Relaxed structures from a DFT study of imidazole adsorbed on bare Cu2O(111)

They can include metastable forms and reference structures, such as a clean host or a free molecule. Learned potentials proposed many of the starting structures, and made any amorphous part.

A slab (C3Cu64H4N2O32), relaxed in r2SCAN+rVV10 with the first 48 atoms held:
105
Lattice="11.9648 0 0 -5.9824 10.3618 0 0 0 30" pbc="T T F"
O 3.5 1.739 5
O 9.482 1.739 5
O 0.509 6.92 5
O 6.491 6.92 5
Cu -1.04 2.603 5.627
Cu 4.942 2.603 5.627
Cu -4.031 7.784 5.627
Cu 1.951 7.784 5.627
Cu 3.378 0.077 5.687
Cu 9.361 0.077 5.687
Cu 2.124 2.662 5.716
Cu 8.107 2.662 5.716
Cu 0.387 5.258 5.687
Cu 6.369 5.258 5.687
Cu -0.867 7.843 5.716
Cu 5.116 7.843 5.716
O 0.505 3.472 6.111
O 6.487 3.472 6.111
O -2.486 8.653 6.111
O 3.496 8.653 6.111
Cu -2.011 4.684 6.224
Cu 3.971 4.684 6.224
Cu -5.002 9.865 6.224
Cu 0.98 9.865 6.224
O -0.15 0.395 7.472
O 5.833 0.395 7.472
O -3.141 5.576 7.472
O 2.841 5.576 7.472
Cu 0.05 3.676 7.914
Cu 6.032 3.676 7.914
Cu -2.941 8.857 7.914
Cu 3.041 8.857 7.914
Cu 1.334 1.229 8.211
Cu 4.325 1.218 8.158
Cu 7.316 1.229 8.211
Cu 10.307 1.218 8.158
Cu -1.658 6.41 8.211
Cu 1.334 6.399 8.158
Cu 4.325 6.41 8.211
Cu 7.316 6.399 8.158
Cu 2.772 3.872 8.253
Cu 8.754 3.872 8.253
Cu -0.219 9.053 8.253
Cu 5.763 9.053 8.253
O 2.842 2.11 8.836
O 8.824 2.11 8.836
O -0.149 7.291 8.836
O 5.833 7.291 8.836
O -0.32 3.679 9.732
O 5.76 3.912 9.74
O -3.171 9.096 9.74
O 2.763 8.914 9.75
Cu -1.735 4.727 10.309
Cu 4.175 4.678 10.326
Cu 1.3 9.917 10.292
Cu 5.815 2.202 10.442
Cu 1.171 4.514 10.441
Cu 7.269 4.784 10.374
Cu 2.701 7.178 10.399
Cu -3.159 7.38 10.441
Cu -1.676 9.993 10.376
Cu -0.264 1.977 10.471
Cu 4.261 9.744 10.458
Cu -4.686 9.863 10.483
Cu 8.748 1.85 10.66
Cu 2.869 2.132 10.669
Cu -0.207 7.019 10.662
Cu 5.94 7.267 10.669
O 5.826 0.465 11.039
O -3.193 5.641 11.042
O 2.628 5.451 11.059
O 11.713 0.257 11.175
O 8.619 1.478 12.479
O 2.953 2.186 12.509
Cu 8.998 4.423 12.47
O -0.266 6.68 12.492
O 6.067 7.239 12.513
Cu 0.111 9.597 12.453
Cu 3.664 5.458 12.64
Cu 3.07 0.357 12.752
Cu 1.218 2.732 12.824
Cu -4.344 8.216 12.759
Cu 2.614 10.031 12.849
Cu 7.307 2.709 12.888
Cu 4.506 3.108 12.891
Cu -0.454 4.886 12.897
Cu 4.351 7.816 12.893
Cu -1.577 7.918 12.869
Cu 11.781 0.006 12.996
Cu 10.147 2.384 12.979
Cu 6.054 5.451 12.961
Cu 1.286 7.562 12.968
O -2.867 9.04 13.424
O -0.352 3.218 13.585
O 6.036 3.768 13.598
O 2.773 8.377 13.581
N 5.886 10.109 14.841
H 2 0.02 15.174
H 3.856 9.617 15.353
C -4.971 10.191 15.563
C 4.861 9.782 15.707
N -5.252 9.939 16.854
C 5.367 9.675 16.967
H -4.577 9.925 17.598
H 4.904 9.435 17.907

A slab (C3Cu64H4N2O32), relaxed in r2SCAN+rVV10 with the first 48 atoms held:
105
Lattice="11.9648 0 0 -5.9824 10.3618 0 0 0 30" pbc="T T F"
O 3.5 1.739 5
O 9.482 1.739 5
O 0.509 6.92 5
O 6.491 6.92 5
Cu -1.04 2.603 5.627
Cu 4.942 2.603 5.627
Cu -4.031 7.784 5.627
Cu 1.951 7.784 5.627
Cu 3.378 0.077 5.687
Cu 9.361 0.077 5.687
Cu 2.124 2.662 5.716
Cu 8.107 2.662 5.716
Cu 0.387 5.258 5.687
Cu 6.369 5.258 5.687
Cu -0.867 7.843 5.716
Cu 5.116 7.843 5.716
O 0.505 3.472 6.111
O 6.487 3.472 6.111
O -2.486 8.653 6.111
O 3.496 8.653 6.111
Cu -2.011 4.684 6.224
Cu 3.971 4.684 6.224
Cu -5.002 9.865 6.224
Cu 0.98 9.865 6.224
O -0.15 0.395 7.472
O 5.833 0.395 7.472
O -3.141 5.576 7.472
O 2.841 5.576 7.472
Cu 0.05 3.676 7.914
Cu 6.032 3.676 7.914
Cu -2.941 8.857 7.914
Cu 3.041 8.857 7.914
Cu 1.334 1.229 8.211
Cu 4.325 1.218 8.158
Cu 7.316 1.229 8.211
Cu 10.307 1.218 8.158
Cu -1.658 6.41 8.211
Cu 1.334 6.399 8.158
Cu 4.325 6.41 8.211
Cu 7.316 6.399 8.158
Cu 2.772 3.872 8.253
Cu 8.754 3.872 8.253
Cu -0.219 9.053 8.253
Cu 5.763 9.053 8.253
O 2.842 2.11 8.836
O 8.824 2.11 8.836
O -0.149 7.291 8.836
O 5.833 7.291 8.836
O -0.327 3.641 9.733
O 5.775 3.909 9.744
O -3.202 9.119 9.735
O 2.807 8.924 9.757
Cu -1.731 4.71 10.302
Cu 4.186 4.671 10.326
Cu 1.325 9.919 10.27
Cu 5.82 2.193 10.442
Cu 1.165 4.492 10.425
Cu 7.277 4.802 10.367
Cu 2.709 7.179 10.387
Cu -3.16 7.398 10.419
Cu -1.69 9.995 10.359
Cu -0.278 1.943 10.49
Cu 4.289 9.74 10.529
Cu -4.713 9.883 10.499
Cu 8.739 1.836 10.657
Cu 2.907 2.151 10.665
Cu -0.193 7 10.658
Cu 5.923 7.313 10.671
O 5.824 0.445 11.013
O 2.623 5.438 11.024
O -3.176 5.66 11.018
O 11.72 0.26 11.284
Cu 0.128 9.537 12.388
O 8.591 1.485 12.48
O 2.991 2.219 12.505
Cu 8.987 4.471 12.474
O -0.26 6.619 12.482
O 6.08 7.342 12.509
Cu 3.666 5.574 12.598
Cu 3.04 0.38 12.748
Cu -4.303 8.268 12.746
Cu 1.244 2.74 12.788
Cu 4.53 3.188 12.847
Cu -1.554 7.878 12.84
Cu 2.561 10.03 12.844
Cu 10.119 2.408 12.941
Cu 7.306 2.752 12.865
Cu -0.455 4.834 12.895
Cu 6.069 5.548 12.929
Cu 1.283 7.52 12.96
Cu 4.368 7.854 13.041
Cu 0.332 0.27 13.093
O -2.792 9.051 13.405
O 6.06 3.858 13.546
O -0.34 3.16 13.571
O 2.723 8.388 13.581
H 10.446 0.337 14.875
C 5.395 10.155 14.964
C 0.703 0.317 15.153
N 5.4 8.789 15.183
H 1.021 1.333 15.333
C 6.638 8.498 15.514
H -3.519 9.54 15.495
N -4.527 9.592 15.578
H 7.008 7.504 15.717
